Relaxed crystal structures

NpO2F2 (R-3m), relaxed in r2SCAN+rVV10:
{"group": "R-3m", "cell": {"a": 4.177, "c": 15.013}, "sites": [["Np", "3a", 0, 0, 0], ["O", "6c", 0, 0, 0.1151], ["F", "6c", 0, 0, 0.335]]}

Ta2CS2 (R-3m), relaxed in HSE06+D3:
{"group": "R-3m", "cell": {"a": 3.237, "c": 24.472}, "sites": [["C", "3a", 0, 0, 0], ["Ta", "6c", 0, 0, 0.3815], ["S", "6c", 0, 0, 0.22]]}

Nb2CO2 (R-3m), relaxed in r2SCAN+rVV10:
{"group": "R-3m", "cell": {"a": 3.123, "c": 21.179}, "sites": [["C", "3a", 0, 0, 0], ["Nb", "6c", 0, 0, 0.3926], ["O", "6c", 0, 0, 0.2245]]}

Ti2CO2 (R-3m), relaxed in r2SCAN+rVV10:
{"group": "R-3m", "cell": {"a": 3.013, "c": 20.993}, "sites": [["C", "3a", 0, 0, 0], ["Ti", "6c", 0, 0, 0.3954], ["O", "6c", 0, 0, 0.2285]]}

Ta3C2 (R-3m), relaxed in r2SCAN+rVV10:
{"group": "R-3m", "cell": {"a": 3.128, "c": 22.365}, "sites": [["Ta", "3a", 0, 0, 0], ["C", "6c", 0, 0, 0.392], ["Ta", "6c", 0, 0, 0.2206]]}
